Relaxed point defects in ScGa15N16 (I-43m)

Each is one defect in a periodic cell, named by the atoms that it adds and removes. Nearby atoms may have rearranged, and its site needn't be the most stable one. Unless it was free, the lattice is the bulk crystal's, which may come from another functional.

N in place of one Ga atom (Ga59N65Sc4, charge +1, atomic moments summing to 0.8 μB), loosely relaxed in r2SCAN:
128
Lattice="-9.0431 -9.0431 0 -9.0431 0 -9.0431 0 -9.0431 -9.0431" pbc="T T T"
Sc -18.071 -18.066 -18.063
N -12.445 -12.444 -16.959
N -14.711 -14.671 -16.917
N -10.232 -10.232 -16.911
N -16.902 -16.837 -16.84
Ga -6.769 -9.019 -15.788
N -14.757 -12.367 -14.759
N -14.721 -16.903 -14.663
N -12.373 -14.744 -14.749
N -10.179 -12.44 -14.687
N -12.449 -10.177 -14.694
N -7.93 -10.158 -14.703
N -10.182 -7.928 -14.713
N -17.258 -14.452 -14.594
Sc -13.561 -13.551 -13.557
Ga -11.288 -11.282 -13.562
Ga -6.807 -11.291 -13.583
Ga -9.056 -9.043 -13.577
Ga -11.299 -6.808 -13.586
Ga -6.846 -6.755 -13.501
N -12.442 -16.955 -12.457
N -5.648 -10.179 -12.457
N -10.196 -5.658 -12.493
N -14.767 -14.737 -12.377
N -10.175 -14.686 -12.447
N -12.375 -12.361 -12.372
N -7.912 -12.444 -12.449
N -16.844 -12.348 -12.37
N -14.661 -10.158 -12.432
N -10.169 -10.153 -12.437
N -12.446 -7.905 -12.441
N -7.945 -7.913 -12.443
Ga -11.287 -13.554 -11.298
Ga -6.802 -13.578 -11.3
Ga -18.065 -11.324 -11.31
Ga -13.547 -11.275 -11.271
Ga -9.042 -11.315 -11.334
Ga -4.515 -11.288 -11.305
Ga -15.8 -9.049 -11.309
Ga -11.32 -9.026 -11.318
Ga -6.775 -9.047 -11.336
Ga -13.573 -6.802 -11.279
Ga -4.535 -6.805 -11.304
Ga -9.05 -6.734 -11.342
Ga -11.262 -4.516 -11.305
Ga -6.796 -4.515 -11.269
N -10.223 -16.918 -10.251
N -12.454 -14.685 -10.198
N -7.921 -14.705 -10.172
N -14.664 -12.433 -10.153
N -10.165 -12.427 -10.171
N -5.641 -12.448 -10.194
N -16.892 -10.218 -10.211
N -7.871 -10.215 -10.242
N -3.387 -10.17 -10.183
N -5.664 -7.924 -10.183
N -10.227 -7.836 -10.24
N -7.924 -5.651 -10.169
N -12.442 -5.64 -10.176
N -10.16 -3.39 -10.17
N -12.414 -10.157 -10.138
N -14.698 -7.916 -10.138
Ga -11.34 -15.834 -9.1
Ga -9.047 -13.571 -9.078
Ga -6.759 -11.305 -9.091
Ga -4.527 -9.048 -9.067
Ga -6.768 -15.795 -9.026
Ga -4.524 -13.558 -9.045
Ga -15.799 -11.313 -9.036
Ga -11.313 -11.334 -9.024
Sc -9.072 -9.053 -9.028
Ga -13.558 -9.039 -9.024
Ga -11.321 -6.761 -9.045
Ga -6.774 -6.77 -9.049
Ga -9.041 -4.52 -9.045
Ga -4.514 -4.529 -9.037
N -10.181 -14.716 -7.982
N -7.918 -12.429 -7.964
N -12.418 -12.458 -7.876
N -14.693 -10.151 -7.895
N -5.659 -10.168 -7.941
N -12.422 -7.926 -7.898
N -7.861 -7.862 -7.867
N -3.393 -7.929 -7.945
N -10.161 -5.653 -7.923
N -5.647 -5.647 -7.919
N -7.921 -3.385 -7.925
N -10.22 -10.296 -7.79
Ga -6.801 -13.48 -6.823
Ga -13.568 -11.298 -6.783
Ga -8.97 -11.344 -6.767
Ga -4.524 -11.282 -6.814
Ga -2.291 -9.061 -6.786
Ga -6.761 -9.035 -6.782
Ga -13.555 -6.788 -6.782
Ga -9.035 -6.765 -6.769
Ga -4.527 -6.812 -6.819
Ga -0.082 -6.757 -6.787
Ga -2.246 -4.611 -6.834
Ga -11.284 -4.526 -6.802
Ga -6.803 -4.518 -6.805
Ga -9.052 -2.279 -6.771
Ga -11.312 -9.066 -6.742
N -7.907 -10.172 -5.657
N -10.154 -7.929 -5.653
N -5.643 -7.915 -5.652
N -3.339 -5.725 -5.729
N -5.713 -3.341 -5.712
N -9.934 -12.728 -5.557
N -12.405 -10.224 -5.62
N -7.908 -5.647 -5.645
N -9.06 -13.586 -4.814
Ga -6.772 -11.266 -4.517
Ga -9.03 -9.047 -4.525
Ga -4.516 -9.036 -4.524
Ga -11.28 -6.797 -4.536
Ga -6.799 -6.806 -4.52
Ga -9.044 -4.523 -4.529
Sc -4.527 -4.536 -4.523
Ga -2.194 -2.294 -4.463
Ga -4.523 -0.002 -4.521
N -10.14 -10.179 -3.395
N -7.914 -7.933 -3.39
N -5.712 -5.723 -3.334
N -3.322 -3.349 -3.342
Ga -11.317 -9.047 -2.295
Ga -9.046 -6.774 -2.29
Ga -2.275 -2.28 -0.006

N in place of one Ga atom (Ga59N65Sc4, charge -1, atomic moments summing to 0.7 μB), loosely relaxed in r2SCAN:
128
Lattice="-9.0431 -9.0431 0 -9.0431 0 -9.0431 0 -9.0431 -9.0431" pbc="T T T"
Sc -17.906 -17.893 -18.054
Ga -11.318 -11.315 -18.079
N -16.135 -15.365 -17.208
N -12.495 -12.49 -16.98
N -10.167 -10.162 -16.975
N -16.628 -16.618 -16.808
N -14.812 -14.841 -16.831
N -12.393 -14.767 -14.788
N -7.903 -10.113 -14.765
N -14.753 -12.373 -14.745
N -10.177 -12.427 -14.744
N -12.429 -10.18 -14.73
N -10.151 -7.924 -14.713
N -14.644 -16.97 -14.603
N -16.968 -14.658 -14.589
Sc -13.558 -13.573 -13.567
Ga -11.28 -11.287 -13.587
Ga -9.031 -9.044 -13.58
Ga -11.294 -6.804 -13.576
Ga -6.79 -6.799 -13.522
Ga -9.069 -4.498 -13.501
N -10.219 -14.684 -12.516
N -7.915 -12.407 -12.516
N -14.681 -10.197 -12.475
N -10.153 -10.167 -12.46
N -12.431 -7.92 -12.475
N -12.42 -16.964 -12.423
N -14.742 -14.75 -12.356
N -16.958 -12.423 -12.409
N -12.364 -12.375 -12.399
N -5.644 -10.2 -12.434
N -7.924 -7.932 -12.424
N -10.2 -5.647 -12.42
Ga -11.26 -13.556 -11.304
Ga -13.546 -11.278 -11.305
Ga -9.034 -11.339 -11.336
Ga -4.53 -11.32 -11.266
Ga -6.768 -9.067 -11.318
Ga -15.778 -9.019 -11.321
Ga -11.323 -9.046 -11.34
Ga -13.631 -6.849 -11.276
Ga -9.06 -6.775 -11.316
Ga -4.512 -6.805 -11.281
Ga -11.32 -4.532 -11.254
Ga -6.797 -4.522 -11.277
Ga -9.04 -2.249 -11.279
N -8.047 -14.614 -10.364
N -10.191 -16.909 -10.23
N -12.426 -14.686 -10.185
N -5.676 -12.484 -10.182
N -14.675 -12.438 -10.182
N -10.16 -12.429 -10.169
N -16.907 -10.195 -10.207
N -12.402 -10.188 -10.179
N -7.858 -10.243 -10.238
N -3.396 -10.175 -10.163
N -14.657 -7.998 -10.22
N -10.237 -7.866 -10.237
N -5.654 -7.93 -10.169
N -12.484 -5.671 -10.163
N -7.923 -5.662 -10.167
N -10.172 -3.397 -10.154
Ga -11.296 -15.811 -9.062
Ga -4.63 -13.659 -9.053
Ga -13.552 -13.567 -9.053
Ga -8.977 -13.63 -9.087
Ga -15.8 -11.306 -9.059
Ga -11.307 -11.336 -9.057
Ga -6.78 -11.343 -9.057
Ga -13.577 -9.033 -9.104
Ga -11.34 -6.788 -9.055
Sc -9.053 -9.06 -9.043
Ga -4.524 -9.05 -9.048
Ga -6.766 -6.774 -9.041
Ga -9.045 -4.53 -9.046
N -10.148 -14.704 -7.923
N -12.432 -12.454 -7.916
N -7.929 -12.438 -7.919
N -10.235 -10.252 -7.852
N -14.669 -10.171 -7.929
N -5.662 -10.175 -7.938
N -12.423 -7.962 -7.924
N -7.856 -7.863 -7.865
N -3.385 -7.92 -7.944
N -10.17 -5.67 -7.937
N -5.637 -5.646 -7.924
N -7.913 -3.392 -7.943
Ga -11.28 -13.579 -6.808
Ga -13.555 -11.3 -6.809
Ga -9.058 -11.337 -6.772
Ga -4.539 -11.299 -6.814
Ga -11.321 -9.077 -6.77
Ga -6.769 -9.05 -6.775
Ga -15.691 -9.012 -6.754
Ga -2.258 -9.044 -6.806
Ga -13.539 -6.885 -6.774
Ga -9.043 -6.777 -6.775
Ga -4.509 -6.804 -6.809
Ga -11.3 -4.54 -6.826
Ga -6.797 -4.517 -6.811
Ga -9.038 -2.251 -6.818
Ga -9.048 -15.732 -6.699
Ga -6.863 -13.528 -6.734
N -7.93 -10.179 -5.669
N -10.17 -7.941 -5.67
N -5.639 -7.922 -5.667
N -3.327 -5.716 -5.725
N -7.913 -5.647 -5.666
N -5.708 -3.333 -5.731
N -10.18 -12.453 -5.629
N -12.439 -10.195 -5.629
Ga -11.3 -6.813 -4.555
Ga -9.052 -4.515 -4.554
Ga -6.799 -2.23 -4.569
Ga -6.807 -11.283 -4.523
Ga -9.043 -9.056 -4.531
Ga -4.515 -9.053 -4.54
Ga -6.798 -6.809 -4.532
Sc -4.52 -4.525 -4.525
Ga -2.244 -2.257 -4.495
Ga -4.49 -0.034 -4.471
N -10.162 -10.171 -3.384
N -7.925 -7.943 -3.43
N -5.699 -5.719 -3.376
N -3.335 -3.342 -3.316
Ga -9.043 -6.751 -2.337
Ga -6.839 -4.564 -2.291
Ga -2.249 -0.005 -2.248

N in place of one Ga atom (Ga59N65Sc4, charge -3, atomic moments summing to 0.7 μB), loosely relaxed in r2SCAN:
128
Lattice="-9.0431 -9.0431 0 -9.0431 0 -9.0431 0 -9.0431 -9.0431" pbc="T T T"
Ga -11.267 -11.261 -18.063
Ga -13.584 -13.598 -18.041
N -12.407 -12.404 -16.967
N -10.17 -10.145 -16.96
N -14.636 -14.619 -16.887
N -16.984 -17.082 -16.515
Ga -15.808 -13.589 -15.865
Ga -9.039 -11.244 -15.844
Ga -11.261 -9.029 -15.834
Ga -8.999 -6.776 -15.758
N -12.371 -14.746 -14.769
N -10.164 -12.419 -14.709
N -14.753 -12.339 -14.749
N -12.422 -10.156 -14.704
N -14.64 -16.962 -14.642
N -16.943 -14.642 -14.644
N -7.9 -10.248 -14.607
N -10.189 -7.91 -14.64
Sc -13.574 -13.56 -13.591
Ga -9.051 -13.551 -13.577
Ga -11.282 -11.276 -13.572
Ga -9.031 -9.051 -13.578
Ga -13.543 -9.035 -13.558
Ga -6.788 -6.8 -13.577
Ga -18.066 -13.543 -13.54
Ga -6.793 -11.347 -13.519
Ga -11.281 -6.794 -13.548
N -12.461 -16.959 -12.458
N -10.223 -14.669 -12.498
N -14.683 -10.161 -12.467
N -12.409 -7.905 -12.453
N -14.756 -14.744 -12.371
N -7.906 -12.496 -12.401
N -16.95 -12.411 -12.424
N -12.382 -12.365 -12.392
N -10.153 -10.172 -12.422
N -5.634 -10.201 -12.423
N -7.913 -7.921 -12.427
N -10.167 -5.62 -12.426
Ga -11.295 -13.548 -11.3
Ga -18.049 -11.261 -11.278
Ga -13.564 -11.252 -11.296
Ga -9.034 -11.336 -11.316
Ga -4.522 -11.318 -11.26
Ga -6.764 -9.057 -11.323
Ga -2.32 -9.064 -11.324
Ga -11.324 -9.044 -11.315
Ga -9.044 -6.763 -11.32
Ga -4.524 -6.792 -11.297
Ga -11.27 -4.498 -11.255
Ga -6.792 -4.504 -11.286
Ga -13.555 -6.832 -11.239
N -10.384 -16.886 -10.304
N -12.461 -14.661 -10.181
N -8.067 -14.647 -10.227
N -5.65 -12.471 -10.173
N -14.685 -12.421 -10.173
N -10.174 -12.431 -10.158
N -16.864 -10.189 -10.238
N -12.398 -10.194 -10.152
N -7.854 -10.235 -10.228
N -3.411 -10.182 -10.161
N -14.534 -8.023 -10.247
N -10.221 -7.854 -10.227
N -5.652 -7.921 -10.165
N -12.42 -5.62 -10.17
N -7.915 -5.645 -10.16
N -10.14 -3.364 -10.157
N -7.985 -15.952 -9.78
Sc -8.808 -17.725 -9.089
Ga -11.326 -15.806 -9.066
Ga -13.572 -13.545 -9.05
Ga -15.812 -11.264 -9.052
Ga -9.072 -13.558 -9.004
Ga -11.323 -11.329 -9.032
Ga -6.766 -11.344 -9.05
Sc -9.05 -9.051 -9.031
Ga -13.573 -9.028 -9.047
Ga -4.513 -9.044 -9.041
Ga -11.331 -6.763 -9.043
Ga -6.762 -6.76 -9.037
Ga -9.032 -4.498 -9.035
N -10.164 -14.719 -7.899
N -12.434 -12.461 -7.897
N -7.93 -12.426 -7.91
N -14.664 -10.185 -7.888
N -5.657 -10.166 -7.932
N -12.415 -7.927 -7.909
N -7.85 -7.852 -7.854
N -3.392 -7.912 -7.924
N -10.153 -5.647 -7.926
N -5.64 -5.635 -7.91
N -7.907 -3.368 -7.924
N -10.235 -10.244 -7.843
Ga -11.28 -13.59 -6.789
Ga -13.561 -11.309 -6.786
Ga -9.047 -11.333 -6.76
Ga -4.51 -11.285 -6.802
Ga -11.336 -9.054 -6.767
Ga -6.756 -9.043 -6.767
Ga -13.615 -6.784 -6.848
Ga -9.04 -6.759 -6.766
Ga -4.504 -6.798 -6.799
Ga -11.293 -4.511 -6.807
Ga -6.799 -4.498 -6.801
Ga -6.726 -0.048 -6.677
N -7.924 -10.17 -5.672
N -10.17 -7.928 -5.669
N -5.631 -7.909 -5.655
N -3.331 -5.711 -5.703
N -7.908 -5.631 -5.652
N -5.691 -3.362 -5.688
N -10.177 -12.45 -5.631
N -12.436 -10.195 -5.628
Ga -11.324 -6.802 -4.564
Ga -11.279 -11.295 -4.502
Ga -6.785 -11.267 -4.521
Ga -9.047 -9.06 -4.549
Ga -6.794 -6.801 -4.531
Sc -4.505 -4.541 -4.487
Ga -4.519 -0.016 -4.511
N -7.935 -7.931 -3.47
N -10.164 -10.163 -3.391
N -5.69 -5.747 -3.339
N -3.319 -3.331 -3.316
Ga -9.166 -6.867 -2.392
Ga -6.74 -8.945 -2.232
Ga -6.773 -4.611 -2.222

Sc in place of one N atom (Ga60N63Sc5, charge +2, atomic moments summing to 1.4 μB), relaxed in r2SCAN:
128
Lattice="-9.0431 -9.0431 0 -9.0431 0 -9.0431 0 -9.0431 -9.0431" pbc="T T T"
Ga -11.291 -11.292 -18.08
Sc -17.966 -17.966 -17.964
N -14.689 -14.69 -16.963
N -12.435 -12.436 -16.959
N -10.191 -10.192 -16.909
Sc -15.951 -15.955 -15.958
N -14.69 -16.959 -14.689
N -16.956 -14.691 -14.69
N -12.338 -14.736 -14.737
N -10.191 -12.453 -14.685
N -14.735 -12.339 -14.738
N -12.452 -10.192 -14.685
N -7.964 -10.265 -14.628
N -10.265 -7.964 -14.628
Sc -13.562 -13.561 -13.554
Ga -11.292 -11.293 -13.557
Ga -9.062 -9.063 -13.555
Ga -6.785 -11.332 -13.53
Ga -11.332 -6.786 -13.531
Ga -6.801 -6.803 -13.353
N -10.191 -14.686 -12.452
N -14.685 -10.192 -12.452
N -12.435 -16.959 -12.436
N -16.958 -12.436 -12.436
N -12.379 -12.38 -12.38
N -7.926 -12.447 -12.447
N -10.174 -10.174 -12.43
N -5.639 -10.181 -12.438
N -7.951 -7.951 -12.4
N -12.446 -7.927 -12.447
N -10.18 -5.639 -12.439
N -14.738 -14.739 -12.336
Ga -11.29 -18.079 -11.292
Ga -11.291 -13.557 -11.292
Ga -6.787 -13.53 -11.331
Ga -18.078 -11.291 -11.292
Ga -13.556 -11.292 -11.292
Ga -9.049 -11.325 -11.324
Ga -4.492 -11.276 -11.277
Ga -6.765 -9.074 -11.299
Ga -11.324 -9.05 -11.325
Ga -13.529 -6.789 -11.331
Ga -9.073 -6.765 -11.3
Ga -4.514 -6.814 -11.269
Ga -11.276 -4.493 -11.277
Ga -6.813 -4.515 -11.269
N -7.965 -14.628 -10.263
N -14.628 -7.965 -10.263
N -10.189 -16.91 -10.191
N -12.451 -14.686 -10.191
N -14.685 -12.452 -10.192
N -10.173 -12.431 -10.173
N -5.639 -12.439 -10.181
N -16.91 -10.189 -10.19
N -12.43 -10.173 -10.172
N -7.865 -10.239 -10.24
N -3.377 -10.153 -10.153
N -10.239 -7.865 -10.241
N -5.661 -7.928 -10.166
N -7.927 -5.661 -10.166
N -12.438 -5.639 -10.181
N -10.152 -3.378 -10.154
Ga -9.063 -13.557 -9.061
Ga -6.764 -11.3 -9.074
Ga -13.556 -9.063 -9.061
Ga -11.298 -6.764 -9.074
Ga -2.311 -6.775 -9.079
Ga -6.774 -2.312 -9.079
Ga -11.326 -11.327 -9.049
Sc -9.046 -9.045 -9.038
Ga -4.526 -9.043 -9.043
Ga -6.767 -6.767 -9.033
Ga -9.042 -4.527 -9.043
Ga -4.527 -4.528 -9.049
N -10.263 -14.63 -7.962
N -7.951 -12.4 -7.951
N -14.629 -10.263 -7.962
N -12.398 -7.952 -7.951
N -12.447 -12.448 -7.927
N -10.242 -10.244 -7.863
N -5.661 -10.166 -7.927
N -7.853 -7.854 -7.855
N -3.393 -7.924 -7.924
N -10.165 -5.661 -7.927
N -5.642 -5.643 -7.912
N -7.922 -3.394 -7.924
Ga -11.333 -13.531 -6.786
Ga -6.8 -13.351 -6.803
Ga -13.529 -11.333 -6.787
Ga -9.073 -11.301 -6.763
Ga -4.515 -11.27 -6.813
Ga -11.3 -9.074 -6.763
Ga -2.313 -9.08 -6.775
Ga -6.766 -9.032 -6.767
Ga -13.349 -6.801 -6.803
Ga -9.031 -6.766 -6.767
Ga -4.519 -6.798 -6.799
Ga -0.356 -6.798 -6.796
Ga -11.27 -4.516 -6.812
Ga -6.797 -4.52 -6.799
Ga -9.079 -2.314 -6.776
Ga -6.8 -0.356 -6.797
N -7.926 -10.166 -5.662
N -10.165 -7.927 -5.662
N -3.336 -5.707 -5.708
N -5.706 -3.336 -5.709
N -10.18 -12.44 -5.639
N -12.439 -10.181 -5.639
N -5.641 -7.911 -5.642
N -7.91 -5.642 -5.641
Ga -11.276 -11.277 -4.494
Ga -6.812 -11.269 -4.516
Ga -9.042 -9.043 -4.527
Ga -4.527 -9.05 -4.528
Ga -11.269 -6.813 -4.516
Ga -6.798 -6.799 -4.521
Ga -9.049 -4.528 -4.528
Sc -4.517 -4.516 -4.509
Ga -0.025 -4.498 -4.498
Ga -4.497 -0.026 -4.497
N -10.153 -10.154 -3.378
N -7.923 -7.924 -3.394
N -5.71 -5.711 -3.332
N -3.322 -3.322 -3.324
Ga -6.775 -9.08 -2.312
Ga -9.079 -6.776 -2.313
Ga -6.803 -6.803 -0.354
Ga -4.496 -4.497 -0.028

Sc in place of one N atom (Ga60N63Sc5, charge +4), loosely relaxed in r2SCAN:
128
Lattice="-9.0431 -9.0431 0 -9.0431 0 -9.0431 0 -9.0431 -9.0431" pbc="T T T"
Sc -18.065 -18.063 -18.065
N -12.505 -12.506 -16.956
N -16.762 -16.761 -16.867
N -10.235 -10.236 -16.927
Sc -15.535 -15.53 -15.887
N -14.641 -16.921 -14.686
N -12.308 -14.727 -14.695
N -16.925 -14.641 -14.683
N -10.181 -12.439 -14.705
N -14.728 -12.31 -14.693
N -12.44 -10.184 -14.705
N -7.93 -10.161 -14.717
N -10.163 -7.931 -14.717
Ga -11.281 -11.282 -13.577
Ga -9.051 -9.051 -13.578
Sc -13.541 -13.542 -13.513
Ga -6.792 -6.794 -13.286
N -7.926 -12.423 -12.486
N -10.159 -10.161 -12.46
N -12.422 -7.928 -12.487
N -12.437 -16.959 -12.421
N -10.165 -14.669 -12.437
N -16.959 -12.437 -12.42
N -12.361 -12.362 -12.378
N -14.668 -10.165 -12.436
N -5.655 -10.192 -12.442
N -7.948 -7.948 -12.408
N -10.193 -5.655 -12.442
N -14.719 -14.72 -12.311
Ga -11.312 -9.043 -11.35
Ga -11.281 -13.547 -11.288
Ga -13.546 -11.282 -11.288
Ga -9.042 -11.313 -11.349
Ga -4.516 -11.313 -11.275
Ga -6.759 -9.073 -11.297
Ga -2.273 -9.069 -11.283
Ga -9.072 -6.758 -11.299
Ga -11.314 -4.516 -11.275
Ga -9.069 -2.271 -11.282
Ga -4.501 -6.808 -11.234
Ga -6.808 -4.5 -11.234
N -7.865 -10.234 -10.257
N -14.65 -7.967 -10.251
N -10.232 -7.865 -10.26
N -10.216 -16.911 -10.221
N -12.429 -14.673 -10.177
N -7.965 -14.652 -10.25
N -5.674 -12.463 -10.186
N -14.673 -12.429 -10.178
N -10.163 -12.418 -10.188
N -16.912 -10.215 -10.219
N -12.416 -10.164 -10.189
N -3.409 -10.181 -10.154
N -5.66 -7.928 -10.164
N -12.462 -5.675 -10.187
N -7.927 -5.66 -10.164
N -10.181 -3.408 -10.155
Ga -9.072 -13.556 -9.091
Ga -11.327 -11.329 -9.072
Ga -6.759 -11.285 -9.1
Ga -13.553 -9.072 -9.092
Sc -9.039 -9.038 -9.061
Ga -11.282 -6.758 -9.103
Ga -2.297 -6.774 -9.064
Ga -6.774 -2.296 -9.065
Ga -4.531 -9.047 -9.041
Ga -6.768 -6.768 -9.03
Ga -9.047 -4.53 -9.041
Ga -4.524 -4.524 -9.043
N -10.178 -14.67 -7.952
N -8.006 -12.346 -7.984
N -14.669 -10.177 -7.953
N -12.341 -8.007 -7.988
N -12.438 -12.438 -7.93
N -10.241 -10.242 -7.893
N -5.671 -10.175 -7.926
N -7.861 -7.861 -7.858
N -3.392 -7.922 -7.934
N -10.174 -5.671 -7.927
N -5.642 -5.642 -7.919
N -7.922 -3.391 -7.935
Ga -11.32 -13.558 -6.81
Ga -13.558 -11.319 -6.81
Ga -4.509 -11.263 -6.829
Ga -9.139 -11.248 -6.75
Ga -11.249 -9.138 -6.751
Ga -2.297 -9.062 -6.796
Ga -6.769 -9.031 -6.773
Ga -9.03 -6.769 -6.773
Ga -4.522 -6.801 -6.81
Ga -0.158 -6.734 -6.774
Ga -11.26 -4.508 -6.829
Ga -6.801 -4.522 -6.811
Ga -9.061 -2.296 -6.797
Ga -6.733 -0.156 -6.775
Ga -7.095 -12.997 -6.558
Ga -13.002 -7.082 -6.575
N -7.934 -10.172 -5.654
N -10.17 -7.934 -5.655
N -5.644 -7.916 -5.654
N -3.328 -5.714 -5.73
N -7.915 -5.644 -5.654
N -5.714 -3.326 -5.731
N -10.186 -12.446 -5.645
N -12.447 -10.184 -5.646
Ga -9.053 -9.053 -4.506
Ga -4.518 -9.044 -4.55
Ga -6.803 -6.804 -4.538
Ga -2.259 -6.798 -4.545
Ga -9.042 -4.519 -4.549
Sc -4.531 -4.529 -4.54
Ga -6.798 -2.259 -4.545
Ga -2.258 -2.256 -4.484
Ga -6.828 -11.21 -4.437
Ga -11.211 -6.829 -4.44
Ga -0.076 -4.472 -4.437
Ga -4.472 -0.074 -4.439
N -10.173 -10.173 -3.378
N -7.927 -7.928 -3.403
N -5.718 -5.72 -3.348
N -3.347 -3.346 -3.332
Ga -6.787 -9.065 -2.308
Ga -9.065 -6.788 -2.309
Ga -4.487 -6.811 -2.326
Ga -6.81 -4.489 -2.325
Ga -6.648 -6.651 -0.363
Ga -4.597 -4.599 -0.022
Ga -2.305 -2.305 -0.003

Sc in place of one N atom (Ga60N63Sc5, charge +6), loosely relaxed in r2SCAN:
128
Lattice="-9.0431 -9.0431 0 -9.0431 0 -9.0431 0 -9.0431 -9.0431" pbc="T T T"
Ga -11.44 -11.475 -17.954
N -14.691 -14.669 -16.917
N -12.497 -12.493 -16.854
N -10.194 -10.225 -16.869
Ga -9.06 -11.353 -15.789
N -12.4 -14.753 -14.756
N -14.76 -12.382 -14.755
N -14.692 -16.916 -14.671
N -16.949 -14.71 -14.713
N -10.184 -12.441 -14.67
N -12.428 -10.172 -14.684
N -10.171 -7.927 -14.671
N -7.976 -10.189 -14.628
Ga -9.052 -13.559 -13.562
Sc -13.563 -13.552 -13.547
Ga -11.289 -11.281 -13.545
Ga -6.791 -11.329 -13.474
Ga -9.07 -9.021 -13.488
Ga -4.491 -9.033 -13.52
Ga -11.324 -6.776 -13.52
Ga -6.827 -6.788 -13.512
N -12.497 -16.852 -12.494
N -16.899 -12.487 -12.489
N -14.666 -10.196 -12.47
N -14.763 -14.755 -12.383
N -10.184 -14.669 -12.444
N -12.372 -12.363 -12.366
N -7.945 -12.422 -12.427
N -10.183 -10.154 -12.411
N -5.622 -10.158 -12.419
N -12.458 -7.92 -12.42
N -7.923 -7.916 -12.407
N -10.174 -5.629 -12.425
Ga -11.438 -17.954 -11.477
Ga -18.054 -11.464 -11.468
Ga -9.062 -15.788 -11.355
Ga -11.288 -13.542 -11.284
Ga -6.793 -13.469 -11.333
Ga -13.545 -11.292 -11.295
Ga -9.057 -11.285 -11.289
Ga -4.473 -11.262 -11.265
Ga -11.31 -9.03 -11.3
Ga -6.763 -9.032 -11.282
Ga -9.051 -6.763 -11.29
Ga -4.559 -6.755 -11.256
Ga -6.79 -4.575 -11.285
Ga -11.283 -4.499 -11.281
N -10.188 -16.872 -10.222
N -12.427 -14.684 -10.175
N -7.98 -14.623 -10.192
N -14.666 -12.468 -10.198
N -10.183 -12.406 -10.157
N -5.622 -12.417 -10.161
N -16.884 -10.197 -10.2
N -12.456 -10.154 -10.157
N -7.848 -10.221 -10.224
N -10.241 -7.845 -10.221
N -12.45 -5.634 -10.154
N -3.267 -10.129 -10.129
N -14.842 -7.947 -10.076
N -5.636 -7.915 -10.147
N -7.922 -5.649 -10.148
N -10.144 -3.322 -10.132
Ga -6.772 -2.487 -9.057
Ga -11.32 -15.805 -9.044
Ga -9.071 -13.484 -9.024
Ga -4.49 -13.518 -9.035
Ga -11.312 -11.298 -9.034
Ga -6.762 -11.281 -9.034
Ga -13.457 -9.026 -9.028
Sc -9.033 -9.027 -9.022
Ga -4.506 -9.013 -9.014
Ga -11.293 -6.755 -9.037
Ga -6.755 -6.762 -9.013
Ga -9.044 -4.551 -9.021
Ga -4.504 -4.549 -9.04
Sc -16.299 -8.857 -8.866
N -14.844 -10.074 -7.953
N -10.172 -14.669 -7.931
N -12.459 -12.419 -7.923
N -7.923 -12.405 -7.918
N -5.636 -10.146 -7.916
N -12.429 -7.909 -7.911
N -3.359 -7.906 -7.908
N -10.17 -5.647 -7.906
N -5.628 -5.629 -7.894
N -7.934 -3.412 -7.893
N -10.244 -10.221 -7.846
N -7.843 -7.836 -7.838
Ga -11.325 -13.518 -6.778
Ga -6.825 -13.508 -6.789
Ga -9.051 -11.29 -6.764
Ga -4.559 -11.255 -6.755
Ga -11.295 -9.034 -6.758
Ga -6.754 -9.011 -6.763
Ga -2.278 -9.042 -6.763
Ga -13.531 -6.795 -6.798
Ga -9.019 -6.756 -6.759
Ga -4.502 -6.789 -6.792
Ga -6.787 -4.535 -6.776
Ga -4.467 -2.293 -6.757
Ga -11.274 -4.557 -6.747
Ga -0.254 -6.561 -6.564
Ga -6.519 -0.297 -6.295
N -7.922 -10.147 -5.652
N -10.17 -7.904 -5.651
N -3.325 -5.687 -5.691
N -5.719 -3.286 -5.707
N -10.174 -12.424 -5.631
N -12.451 -10.151 -5.637
N -5.628 -7.891 -5.631
N -7.905 -5.622 -5.626
Ga -6.788 -11.284 -4.578
Ga -9.045 -9.02 -4.555
Ga -4.504 -9.037 -4.55
Ga -11.273 -6.746 -4.56
Ga -11.285 -11.279 -4.503
Ga -6.789 -6.773 -4.538
Sc -4.528 -4.507 -4.503
Ga -0.019 -4.52 -4.521
N -7.936 -7.89 -3.415
N -10.145 -10.13 -3.328
N -5.723 -5.706 -3.286
N -3.32 -3.315 -3.319
Ga -6.772 -9.055 -2.492
Ga -4.467 -6.756 -2.293
Sc -0.846 -0.693 -0.689
Ga -6.522 -6.289 -0.298
